Trigonal Zn2SbV3O8 from first principles

This crystal was modelled from Zn2SbNi3O8 (R-3m; itself a constructed crystal) by replacing Ni by V.

r2SCAN: meta-GGA DFT (our DFT code), gave the structure
PBEsol: plane-wave DFT (our DFT code), relaxed for itself

Computing times, on virtual CPUs of a shared AMD EPYC server
Method | k-points | One run
r2SCAN (our DFT code) | 7×7×7 | 1.9 min on 1 CPU
PBEsol (our DFT code) | 7×7×7 | 1.7 min on 1 CPU
r2SCAN (our DFT code, second run) | 7×7×7 | 84 s on 1 CPU
PBEsol+DMFT (w2dynamics) | 8×8×8 | not given
One run is the wall time to compute the 14-atom cell from scratch, at fixed geometry with those k-points, plus any analysis of its bands, orbitals and charges, which differs between methods. DMFT's k-points and times are for primitive cells, which can have fewer atoms, and one run covers its bands and all the iterations of its loop.

r2SCAN: This metal's shear constants change too much with the k-mesh or smearing to give. r2SCAN tends to overstate a metal's moments. r2SCAN often misses the gap of magnetic compounds like this one. Bulk Zn2SbV3O8 was computed with parallel spins. At its relaxed geometry under PBEsol, the lower of two antiparallel starts ends about 35 meV per magnetic atom lower, so the moment, gap and stability given are not the ground state's.

The crystal is trigonal (R-3m). Its primitive cell in extended XYZ format, in Å:
14
Lattice="2.9652 1.712 5.2024 -2.9652 1.712 5.2024 0 -3.4239 5.2024" pbc="T T T"
O 0 0 3.752
O 0 0 11.855
O -1.561 0.902 6.623
O 1.561 -0.902 8.984
O 0 -1.803 6.623
O 0 1.803 8.984
O 1.561 0.902 6.623
O -1.561 -0.902 8.984
V 0 -1.712 2.601
V 1.483 0.856 2.601
V -1.483 0.856 2.601
Zn 0 0 5.783
Zn 0 0 9.824
Sb 0 0 0

Property | Method and value
Formation energy (eV/atom) | r2SCAN gives −2.022, PBEsol gives −1.789
Spin moment per atom (μB) | r2SCAN gives 0.43, PBEsol gives 0.42
Volume per atom (Å³) | r2SCAN gives 11.32, PBEsol gives 11.16
Bulk modulus (GPa) | r2SCAN gives 161, PBEsol gives 154

It has no band gap in r2SCAN, and the states at the Fermi level are mainly V d. The hybrid HSE06 in our DFT code has no result, as its electronic state failed the program's own checks. The hybrid HSE06 in the program VASP has no result, as it failed a test of convergence. Dynamical mean-field theory (PBEsol+DMFT in w2dynamics; U = 5.8 eV and J = 0.64 eV on V d; a static U of 8 eV on O p and 2 eV on Sb p) describes the paramagnet at 600 K. Such results depend on U and J, and some true Mott insulators stay metals. The paramagnet is a bad metal, in which d electrons of V scatter too strongly to form quasiparticles, so it has no mass enhancement. It has unscreened d moments of up to 2.2 μB.

At 0 K, PBEsol finds no imaginary vibration at the zone centre.